Relaxed structures: amorphous Ge34Se33Te33

A learned potential made each cell by melting and quenching, and DFT then relaxed it at 0 K.

A cell of the glass, with its volume free (Ge34Se33Te33), relaxed in r2SCAN+rVV10:
100
Lattice="14.6504 0 0 0 14.6504 0 0 0 14.6504" pbc="T T T"
Ge 14.327 13.042 0.241
Se 13.166 0.511 0.381
Ge 0.499 1.831 0.399
Ge 10.266 4.229 0.625
Ge 9.045 12.626 0.704
Ge 13.768 9.887 0.889
Ge 13.385 6.009 1.207
Ge 2.282 7.198 1.201
Ge 0.438 4.176 1.281
Se 6.817 12.745 1.54
Se 9.523 2.166 1.571
Se 1.814 0.685 1.988
Se 7.118 8.72 2.053
Te 11.276 9.381 2.113
Se 10.766 13.394 2.137
Se 11.21 5.752 2.203
Ge 4.768 8.864 2.199
Se 14.468 11.864 2.266
Te 0.152 7.715 2.663
Se 3.869 6.798 2.931
Ge 6.911 10.897 3.031
Se 12.964 2.539 3.094
Se 1.587 4.185 3.376
Ge 10.773 11.487 3.545
Ge 8.643 2.692 3.711
Se 7.184 4.525 3.656
Se 4.628 10.751 3.679
Ge 0.703 1.948 3.812
Se 7.567 0.593 4.095
Te 12.679 14.576 4.869
Ge 12.614 3.853 5.047
Te 8.573 11.363 4.968
Se 13.131 6.144 5.061
Se 3.788 1.656 5.174
Te 12.719 11.819 5.303
Te 1.963 12.677 5.621
Te 10.108 3.262 5.846
Se 9.088 7.652 5.942
Ge 7.824 4.983 5.989
Ge 0.318 0.768 6.088
Se 4.233 5.3 6.077
Te 1.227 8.582 6.275
Ge 7.28 0.432 6.45
Ge 0.556 5.837 6.475
Te 11.547 8.542 6.479
Ge 3.576 14.399 6.623
Se 13.926 3.052 6.825
Se 5.702 13.317 6.773
Te 5.527 8.778 6.876
Ge 4.261 3.118 6.971
Se 9.383 14.47 7.389
Te 6.714 2.62 7.794
Ge 7.8 7.999 7.947
Te 11.415 10.907 7.901
Ge 0.708 11.822 7.889
Ge 4.745 6.606 8.022
Te 11.17 5.84 8.343
Se 2.538 2.967 8.626
Ge 13.778 6.243 8.696
Ge 2.619 0.581 8.802
Ge 1.839 8.733 8.755
Se 7.359 11.54 8.99
Te 12.596 1.644 9.295
Te 0.312 14.136 9.285
Te 6.886 5.878 9.351
Te 2.895 11.006 9.416
Ge 8.782 13.428 9.469
Se 2.947 6.763 9.586
Ge 8.392 9.571 9.765
Te 10.614 3.594 9.911
Te 14.162 8.62 10.046
Te 10.84 9.55 10.483
Se 7.448 0.306 10.593
Se 10.8 12.873 10.613
Se 4.032 14.642 10.628
Te 14.251 4.846 10.917
Se 4.417 3.857 11.425
Te 11.484 0.492 11.559
Te 6.751 8.543 11.57
Te 0.662 11.193 11.885
Ge 11.748 5.13 12.008
Te 9.496 6.79 11.996
Ge 3.484 1.756 12.142
Ge 0.662 7.123 12.213
Te 0.929 1.896 12.484
Se 8.121 3.065 12.47
Ge 6.826 13.791 12.72
Te 6.798 10.853 13.111
Ge 5.929 3.536 13.226
Te 12.807 11.535 13.333
Te 12.969 7.37 13.633
Ge 8.542 5.062 13.706
Te 1.995 12.935 13.692
Se 9.043 14.253 13.677
Se 11.942 3.435 13.762
Te 4.828 1.46 14.348
Se 1.966 5.315 14.403
Te 9.376 10.219 14.421
Se 6.346 5.485 14.535
Te 3.416 9.167 14.621

A cell of the glass, with its volume free (Ge34Se33Te33), relaxed in r2SCAN+rVV10:
100
Lattice="14.6963 0 0 0 14.6963 0 0 0 14.6963" pbc="T T T"
Se 11.39 6.903 0.026
Ge 5.383 5.781 0.599
Se 8.465 14.06 0.663
Se 9.108 10.063 0.751
Te 2.565 0.848 1.049
Te 12.564 1.79 0.972
Se 11.955 12.463 1.022
Te 5.493 8.911 1.178
Ge 13.725 14.086 1.278
Ge 4.451 2.534 1.772
Te 3.096 5.018 2.006
Te 7.996 8.024 2.12
Ge 10.052 13.259 2.203
Se 14.225 9.504 2.272
Te 6.947 5.199 2.926
Te 14.115 5.538 3.057
Ge 2.718 14.361 3.305
Te 0.36 13.198 3.432
Se 4.606 12.923 3.512
Ge 13.318 7.909 3.699
Se 10.967 8.28 3.748
Te 8.672 11.656 3.716
Se 10.624 0.323 3.758
Se 10.257 4.317 3.76
Se 3.018 9.401 3.799
Te 6.757 1.391 3.878
Ge 4.66 4.884 4.113
Ge 0.793 10.355 4.262
Ge 12.46 4.327 4.665
Se 2.645 1.393 4.959
Ge 4.741 2.55 4.968
Ge 10.279 6.385 5.005
Ge 3.924 11.206 5.023
Se 12.395 11.446 5.228
Ge 9.351 13.616 5.255
Te 13.648 2.201 5.499
Se 3.827 6.315 5.836
Se 14.536 8.362 5.829
Se 8.24 6.986 6.011
Te 7.287 0.021 6.308
Te 6.009 10.222 6.266
Te 0.826 4.053 6.424
Se 12.047 5.829 6.508
Se 2.251 11.937 6.592
Ge 11.126 12.783 6.723
Ge 13.033 9.899 6.919
Se 5.354 2.851 7.265
Te 8.996 3.196 7.448
Ge 4.608 5.046 7.709
Se 11.205 8.786 7.805
Ge 8.312 5.656 7.988
Te 12.491 14.476 8.082
Se 2.09 0.69 8.348
Te 5.843 11.976 8.366
Te 10.038 11.104 8.526
Ge 3.397 11.088 8.563
Ge 1.397 2.965 8.696
Se 14.195 11.026 8.66
Se 6.213 6.432 8.82
Ge 11.231 4.141 8.899
Te 2.935 8.588 8.946
Te 8.897 13.887 9.389
Se 9.871 6.183 9.663
Te 3.066 4.649 9.755
Te 14.584 6.992 9.758
Ge 12.354 12.304 9.764
Ge 8.438 2.036 9.929
Se 14.077 3.063 9.958
Se 5.388 0.346 10.147
Ge 3.013 0.188 10.456
Ge 0.838 9.326 10.617
Te 2.266 12.28 10.82
Se 10.628 2.605 11
Te 6.911 4.091 11.25
Se 12.649 6.382 11.324
Se 5.978 10.321 11.741
Te 10.934 10.029 11.938
Te 13.376 14.334 11.936
Ge 14.671 1.912 11.965
Te 8.544 13.368 12.08
Se 2.353 1.684 12.182
Ge 9.507 4.563 12.192
Ge 6.281 0.02 12.351
Te 4.235 6.675 12.571
Ge 2.037 8.205 12.7
Ge 4.16 11.536 12.65
Se 8.031 7.339 12.815
Te 13.403 9.998 13.117
Ge 6.767 2.365 13.189
Ge 13.281 7.403 13.344
Ge 5.98 8.494 13.304
Ge 9.864 8.572 13.824
Te 0.358 13.3 13.831
Se 4.722 13.569 13.761
Ge 10.17 0.438 13.858
Te 14.219 3.359 14.142
Se 4.816 3.325 14.159
Se 0.706 6.761 14.21
Te 2.798 10.236 14.429
Te 8.917 2.864 14.531

A cell of the glass, with its volume free (Ge34Se33Te33), relaxed in r2SCAN+rVV10:
100
Lattice="14.8096 0 0 0 14.8096 0 0 0 14.8096" pbc="T T T"
Te 7.169 3.353 0.507
Ge 1.085 5.364 0.492
Ge 1.704 1.203 0.744
Se 12.792 10.07 0.922
Ge 0.707 12.743 0.946
Te 13.369 4.535 1.125
Te 9.118 5.215 1.09
Te 2.569 10.382 1.091
Te 14.123 0.673 1.499
Te 5.625 8.023 1.61
Te 3.563 4.523 1.675
Ge 11.165 11.557 1.779
Se 9.198 10.302 2.289
Se 8.481 14.083 2.334
Ge 3.166 2.161 2.487
Se 10.992 1.885 2.576
Te 5.475 0.994 2.709
Te 5.521 11.411 2.848
Se 0.495 7.213 2.893
Te 7.707 6.564 2.959
Ge 1.495 9.382 3.169
Ge 7.972 12.033 3.449
Ge 10.434 14.597 3.547
Se 12.052 12.825 3.595
Se 2.25 13.46 3.718
Ge 4.639 13.631 3.9
Se 11.617 7.531 4.217
Se 14.4 10.394 4.306
Se 2.048 2.57 4.54
Ge 13.911 8.085 4.594
Ge 10.971 2.548 4.846
Se 3.148 9.16 4.92
Te 9.233 4.476 5.242
Ge 1.723 0.37 5.32
Ge 10.363 10.502 5.288
Te 13.171 3.712 5.671
Ge 11.489 5.704 5.745
Se 8.653 12.252 5.697
Se 10.198 0.497 5.797
Se 3.422 5.73 5.913
Te 8.467 8.326 5.979
Te 14.124 0.197 6.142
Se 5.352 13.63 6.217
Ge 2.178 7.659 6.516
Te 5.528 2.744 6.733
Se 14.603 7.272 6.699
Te 6.19 9.388 7.14
Ge 14.095 12.434 7.13
Ge 3.303 14.448 7.058
Te 2.081 12.158 7.531
Se 11.303 10.445 7.686
Ge 3.734 4.319 7.789
Ge 10.066 8.527 8.085
Ge 10.194 3.682 8.199
Se 1.883 2.896 8.317
Te 11.509 6.295 8.328
Se 8.612 1.031 8.549
Te 2.526 8.847 8.806
Ge 6.82 2.581 8.991
Ge 3.238 1.045 9.088
Ge 7.183 10.189 9.404
Te 8.083 4.782 9.536
Se 7.534 12.528 9.488
Se 13.704 12.803 9.62
Te 12.181 2.363 9.718
Se 4.474 5.43 9.78
Ge 1.191 12.695 9.963
Te 0.344 5.294 10.055
Se 8.811 8.589 10.096
Ge 2.513 6.684 10.299
Te 13.722 9.394 10.32
Ge 10.094 1.136 10.472
Te 5.168 1.552 10.716
Se 2.013 14.773 10.835
Se 5.359 9.68 10.885
Ge 4.277 12.177 11.102
Se 10.713 13.709 11.053
Se 2.077 11.081 11.431
Ge 13.894 7.07 11.462
Ge 8.508 13.013 11.678
Te 11.49 10.093 11.753
Te 14.419 2.257 12.322
Te 11.674 5.989 12.299
Ge 9.052 1.995 12.504
Te 7.439 4.021 12.588
Te 2.788 7.508 12.797
Se 8.701 10.973 12.925
Ge 6.434 10.221 13.026
Te 7.551 0.014 13.334
Se 14.476 12.702 13.344
Ge 12.664 3.869 13.544
Se 0.295 7.378 13.513
Te 1.918 3.209 13.767
Ge 12.509 11.433 13.771
Te 4.941 12.128 13.806
Ge 13.02 0.082 13.86
Te 6.458 7.758 13.868
Se 10.804 2.405 14.132
Se 2.484 14.052 14.536
Se 10.905 13.02 14.714

A cell of the glass, with its volume free (Ge34Se33Te33), relaxed in r2SCAN+rVV10:
100
Lattice="14.6355 0 0 0 14.6355 0 0 0 14.6355" pbc="T T T"
Te 5.989 2.132 0.049
Te 4.823 10.304 0.221
Te 0.413 12.454 0.435
Ge 6.26 12.979 0.402
Te 1.942 3.805 0.485
Se 8.44 14.313 0.545
Te 8.912 3.665 0.651
Se 11.843 0.786 1.056
Ge 3.909 0.934 1.484
Ge 11.131 4.691 1.498
Ge 13.906 14.38 1.719
Ge 12.671 7.967 1.899
Se -0.001 6.681 2.037
Te 4.085 6.925 2.053
Se 10.597 6.921 2.288
Se 5.127 13.659 2.387
Se 0.79 1.349 2.692
Ge 3.113 4.558 2.681
Te 7.649 4.938 2.75
Se 12.912 10.105 2.951
Te 1.878 10.557 3.189
Te 12.107 3.291 3.486
Te 4.369 2.471 3.727
Se 13.302 13.327 3.809
Ge 7.216 2.573 3.878
Se 9.556 12.104 3.896
Te 4.608 10.212 3.953
Ge 14.535 6.172 4.348
Te 7.483 8.949 4.464
Se 1.634 4.557 4.582
Ge 0.317 0.139 4.672
Te 12.337 5.276 5.318
Ge 13.187 9.527 5.265
Ge 9.404 10.386 5.541
Ge 1.762 11.607 5.519
Se 2.345 13.907 5.546
Se 6.465 14.241 5.507
Te 4.409 6.473 5.741
Ge 8.677 13.433 5.689
Se 0.296 8.006 5.807
Se 9.856 0.877 5.883
Se 11.072 8.74 6.034
Se 6.963 3.505 6.265
Ge 6.826 7.281 6.406
Te 14.094 1.748 6.538
Te 8.642 5.387 6.568
Te 3.902 10.619 6.642
Te 14.093 11.451 6.768
Ge 11.734 0.947 7.328
Se 8.942 11.822 7.42
Te 4.106 2.033 7.598
Ge 6.581 0.847 7.675
Ge 3.393 6.079 8.132
Se 1.448 4.62 8.333
Se 6.537 8.713 8.297
Te 10.95 3.15 8.58
Se 12.832 6.904 8.714
Se 2.212 8.005 8.988
Te 5.181 13.21 9.129
Se 5.33 5.517 9.448
Te 11.969 13.926 9.372
Ge 0.448 6.483 9.505
Se 2.718 13.892 9.524
Se 10.198 9.692 9.55
Ge 14.359 0.66 9.708
Ge 4.765 3.231 9.783
Te 13.415 3.207 9.82
Ge 8.182 8.435 10.009
Ge 9.696 0.843 10.157
Te 8.906 5.994 10.462
Ge 11.874 8.266 10.462
Te 6.971 2.348 10.905
Te 3.126 10.546 10.886
Se 13.651 9.784 11.078
Te 8.347 13.057 11.194
Ge 6.121 14.481 11.224
Se 6.632 9.697 11.364
Te 2.916 3.194 11.628
Ge 2.536 12.916 11.747
Te 0.057 5.947 12.127
Ge 12.031 4.751 12.189
Se 10.377 1.842 12.352
Se 3.791 7.022 12.365
Ge 0.096 12.742 12.427
Te 14.389 0.791 12.549
Te 10.45 7.181 12.498
Ge 14.255 8.449 12.936
Ge 3.283 9.2 13.06
Se 11.511 12.65 13.112
Te 4.336 14.314 13.153
Ge 11.925 0.36 13.359
Ge 7.01 9.374 13.674
Ge 9.192 12.715 13.676
Ge 4.217 3.779 13.845
Ge 4.892 6.153 14.291
Se 12.364 8.84 14.303
Te 7.419 6.935 14.371
Se 1.285 9.271 14.364
Se 12.858 4.484 14.488
Se 8.93 10.487 14.561

A cell of the glass, with its volume free (Ge34Se33Te33), relaxed in r2SCAN+rVV10:
100
Lattice="14.813 0 0 0 14.813 0 0 0 14.813" pbc="T T T"
Te 0.277 0.936 0.288
Ge 12.924 6.272 0.423
Ge 0.411 3.491 0.739
Se 12.393 13.019 0.802
Se 8.594 7.865 0.944
Te 3.596 13.975 0.941
Se 10.039 1.042 1.07
Te 4.745 11.463 1.12
Se 12.946 4.024 1.202
Te 0.285 9.665 1.195
Te 3.866 7.702 1.319
Se 9.181 4.13 1.567
Ge 12.491 10.216 1.669
Ge 10.531 13.778 2.101
Te 8.389 12.248 2.202
Se 5.701 4.211 2.399
Se 12.471 7.629 2.365
Ge 1.846 4.174 2.672
Ge 10.125 7.494 2.725
Ge 3.84 5.622 2.824
Te 0.242 12.726 3.103
Ge 11.519 2.174 3.244
Te 6.847 0.736 3.416
Te 2.627 1.842 3.568
Ge 9.359 5.361 3.636
Se 13.976 1.919 3.74
Ge 5.098 2.557 3.996
Se 0.271 5.431 3.953
Se 6.126 9.674 3.995
Se 9.949 9.292 4.207
Te 2.203 9.494 4.301
Se 11.187 14.458 4.312
Ge 13.691 14.485 4.379
Se 7.308 6.292 4.495
Te 3.896 12.997 4.685
Ge 7.89 8.52 5.118
Te 10.265 3.567 5.231
Te 4.009 6.208 5.378
Ge 4.337 10.494 5.365
Ge 6.089 14.118 5.443
Ge 0.915 11.584 5.505
Ge 1.599 5.411 5.924
Te 8.15 12.598 5.887
Te 13.3 10.459 6.086
Se 5.218 3.141 6.35
Te 13.428 3.565 6.835
Te 14.634 14.52 6.796
Ge 5.924 1.021 7.23
Te 1.297 3.142 7.158
Se 11.401 6.829 7.398
Se 8.351 8.848 7.435
Te 0.628 7.225 7.591
Ge 13.372 12.42 7.708
Ge 7.291 10.945 7.766
Se 8.235 1.219 7.939
Se 7.78 5.339 7.854
Te 4.775 10.417 7.948
Te 11.062 13.494 8.116
Ge 13.356 5.726 8.266
Te 2.655 13.44 8.813
Ge 8.188 3.328 9.015
Ge 9.808 6.017 8.965
Te 4.447 0.698 9.393
Se 14.461 11.757 9.742
Se 10.333 3.842 9.9
Ge 10.337 11.744 9.901
Se 7.934 11.692 9.962
Se 2.573 4.251 10.136
Te 11.57 9.453 10.246
Ge 1.511 6.459 10.334
Se 5.234 6.869 10.452
Ge 0.737 13.762 10.534
Te 14.338 1.277 10.625
Se 6.321 3.093 10.638
Te 13.713 5.598 10.788
Te 9.443 7.861 10.81
Ge 4.456 4.823 11.539
Te 11.333 13.329 11.725
Te 5.265 12.971 11.901
Se 9.379 1.476 12.225
Se 3.212 1.446 12.391
Te 2.779 9.511 12.387
Ge 4.743 7.824 12.527
Ge 7.59 2.981 12.702
Ge 0.889 1.91 12.767
Se 1.165 12.959 12.762
Se 7.852 5.351 12.88
Se 6.51 9.281 13.221
Ge 3.273 14.027 13.172
Se 0.983 4.234 13.349
Ge 4.77 10.895 13.384
Se 11.285 6.198 13.538
Ge 11.059 11.978 13.9
Se 4.305 6.021 14.054
Se 11.566 9.747 14.145
Ge 8.522 0.33 14.164
Te 8.366 12.402 14.242
Te 0.192 7.487 14.265
Te 6.259 1.597 14.456
Ge 9.267 5.838 14.73

A cell of the glass, with its volume free (Ge34Se33Te33), relaxed in r2SCAN+rVV10:
100
Lattice="14.6782 0 0 0 14.6782 0 0 0 14.6782" pbc="T T T"
Ge 9.774 9.27 0.037
Ge 6.272 8.183 0.076
Ge 13.785 14.019 0.242
Te 3.097 5.621 0.546
Ge 10.272 3.252 0.575
Se 9.985 11.577 0.55
Ge 13.602 7.695 0.839
Se 0.288 9.666 0.937
Te 4.295 9.705 1.254
Ge 4.456 1.998 1.423
Se 12.443 3.669 1.573
Te 5.804 5.935 1.594
Se 8.245 8.419 1.622
Se 0.798 13.066 1.643
Ge 6.312 13.06 1.663
Se 4.291 14.225 1.9
Se 8.28 14.4 1.885
Se 12.148 14.393 1.931
Se 9.11 2.856 2.614
Te 10.659 6.605 3.051
Ge 13.546 12.809 3.054
Ge 13.309 7.086 3.251
Se 5.85 2.576 3.44
Te 3.201 8.312 3.41
Te 12.019 10.705 3.414
Ge 11.016 3.968 3.496
Te 6.056 11.243 3.531
Te 1.766 1.731 3.671
Te 14.538 4.844 3.74
Te 9.386 13.465 4.01
Ge 13.838 9.139 4.532
Te 1.581 10.209 4.563
Ge 3.992 2.63 4.837
Te 3.667 5.218 5.071
Te 7.349 5.931 5.243
Te 7.003 13.222 5.316
Se 14.024 13.346 5.299
Ge 1.404 14.56 5.417
Ge 9.717 7.028 5.51
Te 9.26 9.577 5.633
Te 3.319 12.811 5.924
Ge 10.85 3.545 6
Te 1.139 5.526 6.096
Te 8.474 2.453 6.151
Se 12.578 2.055 6.705
Se 4.758 1.613 6.815
Se 13.225 8.84 6.808
Ge 11.595 10.68 6.805
Te 11.44 5.834 7.076
Se 5.722 9.102 7.178
Te 10.875 13.711 7.549
Ge 6.614 6.866 7.587
Se 1.073 0.709 7.655
Ge 9.142 0.933 8.182
Ge 2.058 13.272 8.18
Se 2.076 8.762 8.322
Ge 3.461 2.981 8.389
Ge 8.479 9.429 8.374
Se 0.123 12.029 8.844
Se 4.757 6.093 8.934
Ge 12.206 2.444 9.05
Ge 4.327 8.442 9.032
Se 7.468 11.886 8.96
Se 8.428 7.078 9.078
Se 10.901 10.079 9.229
Te 7.018 14.57 9.314
Ge 9.776 12.205 9.365
Se 9.942 2.604 9.723
Te 13.585 4.556 9.703
Ge 1.274 10.284 9.935
Te 5.555 2.658 10.054
Te 3.728 13.517 10.159
Se 13.057 0.666 10.455
Se 1.716 2.308 10.757
Te 2.37 6.057 11.151
Te 5.019 9.492 11.339
Ge 3.11 11.226 11.251
Te 14.383 9.075 11.611
Te 10.132 13.256 11.675
Ge 1.52 0.058 11.876
Ge 3.769 2.46 11.956
Te 12.087 4.38 11.979
Se 6.143 5.616 12.4
Ge 12.54 1.843 12.476
Se 8.78 9.418 12.533
Ge 3.923 4.798 12.796
Ge 8.691 11.712 13.23
Se 13.162 12.439 13.234
Se 3.532 0.562 13.298
Ge 2.056 7.75 13.324
Se 2.377 11.763 13.447
Ge 0.175 10.798 13.524
Te 10.264 1.198 13.644
Te 6.242 12.437 13.743
Se 14.48 1.408 13.907
Te 0.162 5.934 14.032
Se 11.713 7.947 14.073
Se 9.324 5.22 14.242
Te 6.617 2.021 14.341
Ge 7.031 4.551 14.338
